Relaxed surfaces of NbTcBe4 (F-43m)

Miller indices refer to the conventional cell with roughly a = 6.3 Å. A slab's termination, or an adsorbate's site, needn't be the most stable one. Unless it was free, the lattice is the bulk crystal's, which may come from another functional.

A (110) slab (16 Be, 4 Nb and 4 Tc atoms), relaxed in RPBE:
24
Lattice="4.5043 0 0 0 6.3701 0 0 0 23.7704" pbc="T T F"
Be 0 2.365 7.583
Nb 0 0.021 8.458
Be 1.118 3.924 8.544
Be 3.386 3.924 8.544
Tc 2.252 1.638 8.657
Be 2.252 5.592 9.603
Be 0 2.388 9.705
Be 1.133 0.79 10.731
Be 3.371 0.79 10.731
Tc 0 4.818 10.702
Nb 2.252 3.199 10.753
Be 0 2.4 11.919
Be 2.252 5.585 11.852
Nb 0 0.014 13.018
Be 1.119 3.975 13.039
Be 3.385 3.975 13.039
Tc 2.252 1.633 13.069
Be 2.252 5.573 14.065
Be 0 2.407 14.168
Tc 0 4.823 15.113
Be 1.134 0.739 15.226
Be 3.37 0.739 15.226
Nb 2.252 3.206 15.313
Be 2.252 5.55 16.188

A (110) slab with H added as an adsorbate (32 Be, 1 H, 8 Nb and 8 Tc atoms), relaxed in RPBE with the first 26 atoms held:
49
Lattice="4.5043 6.3701 0 -4.5043 6.3701 0 0 0 23.7704" pbc="T T F"
Be 0 2.365 6.333
Be 0 8.735 6.333
Nb 0 0.021 7.208
Nb 0 6.391 7.208
Be -1.118 3.924 7.294
Be 1.118 3.924 7.294
Be -1.118 10.294 7.294
Be 1.118 10.294 7.294
Tc -2.252 8.008 7.407
Tc 2.252 8.008 7.407
Be -2.252 5.592 8.353
Be 2.252 5.592 8.353
Be 0 2.388 8.455
Be 0 8.758 8.455
Nb -2.252 3.199 9.503
Nb 2.252 3.199 9.503
Tc 0 4.818 9.452
Be -3.371 7.16 9.481
Be -1.133 7.16 9.481
Be 1.133 7.16 9.481
Be 3.371 7.16 9.481
Tc 0 11.188 9.452
Be -2.252 5.585 10.602
Be 2.252 5.585 10.602
Be 0 2.4 10.669
Be 0 8.77 10.669
Nb 0.002 0.013 11.774
Be -1.12 3.979 11.787
Be 1.114 3.978 11.792
Nb -0.003 6.386 11.755
Tc -2.248 8.005 11.812
Tc 2.25 8.005 11.82
Be -1.117 10.346 11.788
Be 1.124 10.346 11.785
Be -2.239 5.572 12.813
Be 2.249 5.567 12.814
Be -0.003 2.407 12.929
Be 0.01 8.774 12.91
Tc -0.025 4.824 13.886
Tc 0.008 11.184 13.863
Be -3.376 7.108 13.984
Be -1.136 7.126 13.973
Be 1.14 7.106 13.952
Be 3.36 7.087 13.986
Nb -2.23 9.545 14.048
Nb -2.255 3.212 14.064
Be -2.248 5.558 14.939
Be 2.251 5.536 14.951
H 1.214 4.45 15.331

A (110) slab with H added as an adsorbate (32 Be, 1 H, 8 Nb and 8 Tc atoms), relaxed in RPBE with the first 26 atoms held:
49
Lattice="4.5043 6.3701 0 -4.5043 6.3701 0 0 0 23.7704" pbc="T T F"
Be 0 2.365 6.333
Be 0 8.735 6.333
Nb 0 0.021 7.208
Nb 0 6.391 7.208
Be -1.118 3.924 7.294
Be 1.118 3.924 7.294
Be -1.118 10.294 7.294
Be 1.118 10.294 7.294
Tc -2.252 8.008 7.407
Tc 2.252 8.008 7.407
Be -2.252 5.592 8.353
Be 2.252 5.592 8.353
Be 0 2.388 8.455
Be 0 8.758 8.455
Nb -2.252 3.199 9.503
Nb 2.252 3.199 9.503
Tc 0 4.818 9.452
Be -3.371 7.16 9.481
Be -1.133 7.16 9.481
Be 1.133 7.16 9.481
Be 3.371 7.16 9.481
Tc 0 11.188 9.452
Be -2.252 5.585 10.602
Be 2.252 5.585 10.602
Be 0 2.4 10.669
Be 0 8.77 10.669
Nb 0.001 0.013 11.769
Be -1.12 3.971 11.784
Be 1.126 3.968 11.797
Nb -0.001 6.383 11.769
Tc -2.252 7.987 11.789
Tc 2.252 7.996 11.824
Be -1.126 10.338 11.797
Be 1.12 10.341 11.784
Be -2.252 5.579 12.81
Be 0.01 2.415 12.923
Be 2.252 5.565 12.853
Be -0.01 8.785 12.923
Tc -0.036 4.842 13.839
Tc 0.036 11.212 13.839
Be 1.131 7.111 13.98
Be 3.374 7.111 13.98
Be -3.357 7.152 13.97
Be -1.147 7.152 13.97
Nb -2.252 3.208 14.06
Nb 2.252 3.245 14.085
Be -2.252 5.575 14.914
Be 2.252 5.565 15.011
H 2.252 4.337 15.778

A (110) slab with H added as an adsorbate (32 Be, 1 H, 8 Nb and 8 Tc atoms), relaxed in RPBE with the first 26 atoms held:
49
Lattice="4.5043 6.3701 0 -4.5043 6.3701 0 0 0 23.7704" pbc="T T F"
Be 0 2.365 6.333
Be 0 8.735 6.333
Nb 0 0.021 7.208
Nb 0 6.391 7.208
Be -1.118 3.924 7.294
Be 1.118 3.924 7.294
Be -1.118 10.294 7.294
Be 1.118 10.294 7.294
Tc -2.252 8.008 7.407
Tc 2.252 8.008 7.407
Be -2.252 5.592 8.353
Be 2.252 5.592 8.353
Be 0 2.388 8.455
Be 0 8.758 8.455
Nb -2.252 3.199 9.503
Nb 2.252 3.199 9.503
Tc 0 4.818 9.452
Be -3.371 7.16 9.481
Be -1.133 7.16 9.481
Be 1.133 7.16 9.481
Be 3.371 7.16 9.481
Tc 0 11.188 9.452
Be -2.252 5.585 10.602
Be 2.252 5.585 10.602
Be 0 2.4 10.669
Be 0 8.77 10.669
Nb 0 0.015 11.764
Be -1.117 3.974 11.786
Be 1.123 3.978 11.785
Nb 0.001 6.386 11.773
Tc -2.254 8.005 11.8
Tc 2.253 8.012 11.814
Be -1.127 10.344 11.777
Be 1.115 10.348 11.791
Be -2.256 5.564 12.815
Be 2.263 5.567 12.816
Be 0.011 2.398 12.924
Be -0.01 8.785 12.931
Tc -0.003 4.82 13.867
Be 3.344 7.129 13.948
Tc 0.015 11.191 13.921
Nb -2.226 3.16 14.043
Be -3.368 7.126 13.978
Be -1.149 7.096 13.984
Be 1.124 7.109 13.986
Nb 2.248 3.216 14.053
Be -2.28 5.526 14.941
Be 2.242 5.553 14.944
H -3.798 5.745 15.314

A (110) slab with N added as an adsorbate (32 Be, 1 N, 8 Nb and 8 Tc atoms), relaxed in RPBE with the first 26 atoms held:
49
Lattice="4.5043 6.3701 0 -4.5043 6.3701 0 0 0 23.7704" pbc="T T F"
Be 0 2.365 6.333
Be 0 8.735 6.333
Nb 0 0.021 7.208
Nb 0 6.391 7.208
Be -1.118 3.924 7.294
Be 1.118 3.924 7.294
Be -1.118 10.294 7.294
Be 1.118 10.294 7.294
Tc -2.252 8.008 7.407
Tc 2.252 8.008 7.407
Be -2.252 5.592 8.353
Be 2.252 5.592 8.353
Be 0 2.388 8.455
Be 0 8.758 8.455
Nb -2.252 3.199 9.503
Nb 2.252 3.199 9.503
Tc 0 4.818 9.452
Be -3.371 7.16 9.481
Be -1.133 7.16 9.481
Be 1.133 7.16 9.481
Be 3.371 7.16 9.481
Tc 0 11.188 9.452
Be -2.252 5.585 10.602
Be 2.252 5.585 10.602
Be 0 2.4 10.669
Be 0 8.77 10.669
Tc -2.252 8.001 11.75
Nb 0.005 0.008 11.779
Be -1.117 3.971 11.775
Be 1.126 3.957 11.795
Nb -0.005 6.378 11.779
Tc 2.252 8 11.811
Be -1.126 10.327 11.795
Be 1.117 10.341 11.775
Be 2.252 5.547 12.811
Be -2.252 5.57 12.848
Be -0.037 2.422 12.896
Be 0.037 8.792 12.896
Tc 0.005 4.814 13.849
Tc -0.005 11.185 13.849
Be 1.201 7.105 13.946
Be 3.303 7.105 13.946
Be -3.521 7.157 14.03
Be -0.983 7.157 14.03
Nb -2.252 3.329 14.08
Nb -2.252 9.396 14.148
Be 2.252 5.47 14.901
N -2.252 7.508 15.041
Be -2.252 5.856 15.104

A (110) slab with O added as an adsorbate (32 Be, 8 Nb, 1 O and 8 Tc atoms), relaxed in RPBE with the first 26 atoms held:
49
Lattice="4.5043 6.3701 0 -4.5043 6.3701 0 0 0 23.7704" pbc="T T F"
Be 0 2.365 6.333
Be 0 8.735 6.333
Nb 0 0.021 7.208
Nb 0 6.391 7.208
Be -1.118 3.924 7.294
Be 1.118 3.924 7.294
Be -1.118 10.294 7.294
Be 1.118 10.294 7.294
Tc -2.252 8.008 7.407
Tc 2.252 8.008 7.407
Be -2.252 5.592 8.353
Be 2.252 5.592 8.353
Be 0 2.388 8.455
Be 0 8.758 8.455
Nb -2.252 3.199 9.503
Nb 2.252 3.199 9.503
Tc 0 4.818 9.452
Be -3.371 7.16 9.481
Be -1.133 7.16 9.481
Be 1.133 7.16 9.481
Be 3.371 7.16 9.481
Tc 0 11.188 9.452
Be -2.252 5.585 10.602
Be 2.252 5.585 10.602
Be 0 2.4 10.669
Be 0 8.77 10.669
Be -1.116 3.97 11.774
Be 1.127 3.959 11.796
Nb -4.495 6.381 11.778
Nb -0.009 6.381 11.778
Tc -2.252 8.006 11.788
Tc 2.252 7.994 11.815
Be -1.127 10.329 11.796
Be 1.116 10.34 11.774
Be -2.252 5.545 12.814
Be 2.252 5.559 12.813
Be -0.027 2.415 12.912
Be 0.027 8.786 12.912
Tc 0.022 4.808 13.849
Tc -0.022 11.178 13.849
Be -3.484 7.136 14.011
Be -1.02 7.136 14.011
Be 1.186 7.107 13.963
Be 3.319 7.107 13.964
Nb -2.252 3.31 14.068
Nb -2.252 9.474 14.112
Be 2.252 5.489 14.909
Be -2.252 5.721 15.059
O -2.252 7.358 15.072

A (110) slab with O added as an adsorbate (32 Be, 8 Nb, 1 O and 8 Tc atoms), relaxed in RPBE with the first 26 atoms held:
49
Lattice="4.5043 6.3701 0 -4.5043 6.3701 0 0 0 23.7704" pbc="T T F"
Be 0 2.365 6.333
Be 0 8.735 6.333
Nb 0 0.021 7.208
Nb 0 6.391 7.208
Be -1.118 3.924 7.294
Be 1.118 3.924 7.294
Be -1.118 10.294 7.294
Be 1.118 10.294 7.294
Tc -2.252 8.008 7.407
Tc 2.252 8.008 7.407
Be -2.252 5.592 8.353
Be 2.252 5.592 8.353
Be 0 2.388 8.455
Be 0 8.758 8.455
Nb -2.252 3.199 9.503
Nb 2.252 3.199 9.503
Tc 0 4.818 9.452
Be -3.371 7.16 9.481
Be -1.133 7.16 9.481
Be 1.133 7.16 9.481
Be 3.371 7.16 9.481
Tc 0 11.188 9.452
Be -2.252 5.585 10.602
Be 2.252 5.585 10.602
Be 0 2.4 10.669
Be 0 8.77 10.669
Be -1.115 3.972 11.769
Be 1.13 3.961 11.795
Nb -4.495 6.381 11.761
Nb 0 6.379 11.762
Tc -2.241 7.976 11.782
Tc 2.256 7.992 11.811
Be -1.124 10.339 11.832
Be 1.116 10.345 11.781
Be -2.267 5.579 12.805
Be 2.25 5.578 12.823
Be -0.001 2.402 12.91
Be -0.015 8.776 12.919
Tc -0.019 4.831 13.821
Be -1.143 7.127 13.934
Be 3.356 7.158 13.928
Tc 0.096 11.17 13.93
Nb -2.244 3.251 14.049
Be -3.379 7.126 13.97
Be 1.167 7.095 13.99
Nb 2.222 3.214 14.146
Be -2.241 5.584 14.936
Be 2.262 5.59 15.069
O -1.396 10.75 15.496

A (110) slab with CO added as an adsorbate (32 Be, 1 C, 8 Nb, 1 O and 8 Tc atoms), relaxed in RPBE with the first 26 atoms held:
50
Lattice="4.5043 6.3701 0 -4.5043 6.3701 0 0 0 23.7704" pbc="T T F"
Be 0 2.365 6.333
Be 0 8.735 6.333
Nb 0 0.021 7.208
Nb 0 6.391 7.208
Be -1.118 3.924 7.294
Be 1.118 3.924 7.294
Be -1.118 10.294 7.294
Be 1.118 10.294 7.294
Tc -2.252 8.008 7.407
Tc 2.252 8.008 7.407
Be -2.252 5.592 8.353
Be 2.252 5.592 8.353
Be 0 2.388 8.455
Be 0 8.758 8.455
Nb -2.252 3.199 9.503
Nb 2.252 3.199 9.503
Tc 0 4.818 9.452
Be -3.371 7.16 9.481
Be -1.133 7.16 9.481
Be 1.133 7.16 9.481
Be 3.371 7.16 9.481
Tc 0 11.188 9.452
Be -2.252 5.585 10.602
Be 2.252 5.585 10.602
Be 0 2.4 10.669
Be 0 8.77 10.669
Nb -0.001 6.392 11.742
Be -1.118 3.986 11.762
Be 1.117 4.003 11.757
Nb -4.494 6.368 11.798
Tc -2.259 8.003 11.841
Tc 2.249 7.995 11.778
Be -1.111 10.345 11.794
Be 1.123 10.333 11.805
Be -0.008 2.403 12.806
Be -2.238 5.574 12.838
Be 2.235 5.577 12.808
Be -0.015 8.778 12.929
Tc 0.013 4.765 13.889
Be -1.101 7.076 13.944
Tc -0.017 11.226 13.883
Be 1.114 7.105 13.952
Be 3.36 7.17 13.983
Nb -2.196 3.105 14.063
Nb 2.22 3.188 14.086
Be -3.4 7.155 14.254
C -0.107 2.679 14.677
Be -2.211 5.421 14.913
Be 2.274 5.568 14.928
O 0.902 2.066 15.406

A (110) slab with CO added as an adsorbate (32 Be, 1 C, 8 Nb, 1 O and 8 Tc atoms), relaxed in RPBE with the first 26 atoms held:
50
Lattice="4.5043 6.3701 0 -4.5043 6.3701 0 0 0 23.7704" pbc="T T F"
Be 0 2.365 6.333
Be 0 8.735 6.333
Nb 0 0.021 7.208
Nb 0 6.391 7.208
Be -1.118 3.924 7.294
Be 1.118 3.924 7.294
Be -1.118 10.294 7.294
Be 1.118 10.294 7.294
Tc -2.252 8.008 7.407
Tc 2.252 8.008 7.407
Be -2.252 5.592 8.353
Be 2.252 5.592 8.353
Be 0 2.388 8.455
Be 0 8.758 8.455
Nb -2.252 3.199 9.503
Nb 2.252 3.199 9.503
Tc 0 4.818 9.452
Be -3.371 7.16 9.481
Be -1.133 7.16 9.481
Be 1.133 7.16 9.481
Be 3.371 7.16 9.481
Tc 0 11.188 9.452
Be -2.252 5.585 10.602
Be 2.252 5.585 10.602
Be 0 2.4 10.669
Be 0 8.77 10.669
Nb -0.004 0.03 11.745
Be -1.133 3.974 11.78
Be 1.121 3.98 11.788
Nb -0.006 6.381 11.776
Tc -2.256 8.031 11.834
Tc 2.257 7.998 11.824
Be -1.109 10.358 11.796
Be 1.13 10.352 11.765
Be -2.279 5.583 12.803
Be -0.009 2.402 12.92
Be 2.256 5.558 12.875
Be 0.004 8.781 12.91
Tc -0.031 4.813 13.847
Nb 2.212 3.169 14.034
Be -3.365 7.13 13.978
Be -1.147 7.105 13.981
Be 1.121 7.121 13.953
Be 3.36 7.101 13.978
Tc 0.049 11.145 13.967
Nb -2.224 3.159 14.068
Be -2.239 5.533 14.922
Be 1.963 5.637 15.168
C -0.863 11.108 15.612
O 2.751 4.917 16.487

A (110) slab with CO added as an adsorbate (32 Be, 1 C, 8 Nb, 1 O and 8 Tc atoms), relaxed in RPBE with the first 26 atoms held:
50
Lattice="4.5043 6.3701 0 -4.5043 6.3701 0 0 0 23.7704" pbc="T T F"
Be 0 2.365 6.333
Be 0 8.735 6.333
Nb 0 0.021 7.208
Nb 0 6.391 7.208
Be -1.118 3.924 7.294
Be 1.118 3.924 7.294
Be -1.118 10.294 7.294
Be 1.118 10.294 7.294
Tc -2.252 8.008 7.407
Tc 2.252 8.008 7.407
Be -2.252 5.592 8.353
Be 2.252 5.592 8.353
Be 0 2.388 8.455
Be 0 8.758 8.455
Nb -2.252 3.199 9.503
Nb 2.252 3.199 9.503
Tc 0 4.818 9.452
Be -3.371 7.16 9.481
Be -1.133 7.16 9.481
Be 1.133 7.16 9.481
Be 3.371 7.16 9.481
Tc 0 11.188 9.452
Be -2.252 5.585 10.602
Be 2.252 5.585 10.602
Be 0 2.4 10.669
Be 0 8.77 10.669
Nb 0 6.401 11.739
Nb 0 0.013 11.783
Be -1.118 3.986 11.779
Be 1.118 3.986 11.779
Tc -2.251 8.019 11.825
Tc 2.251 8.019 11.825
Be -1.122 10.351 11.786
Be 1.122 10.351 11.786
Be -2.225 5.572 12.809
Be 2.225 5.572 12.809
Be 0 2.412 12.94
Be 0 8.768 12.917
Tc 0 11.19 13.863
Tc 0 4.804 14
Be -3.362 7.093 13.991
Be -1.131 7.129 13.957
Be 1.131 7.129 13.957
Be 3.362 7.093 13.991
Nb -2.214 9.527 14.045
Nb 2.214 9.527 14.045
Be -2.241 5.54 14.925
Be 2.241 5.54 14.925
C -0.001 4.914 15.946
O -0.002 4.98 17.122
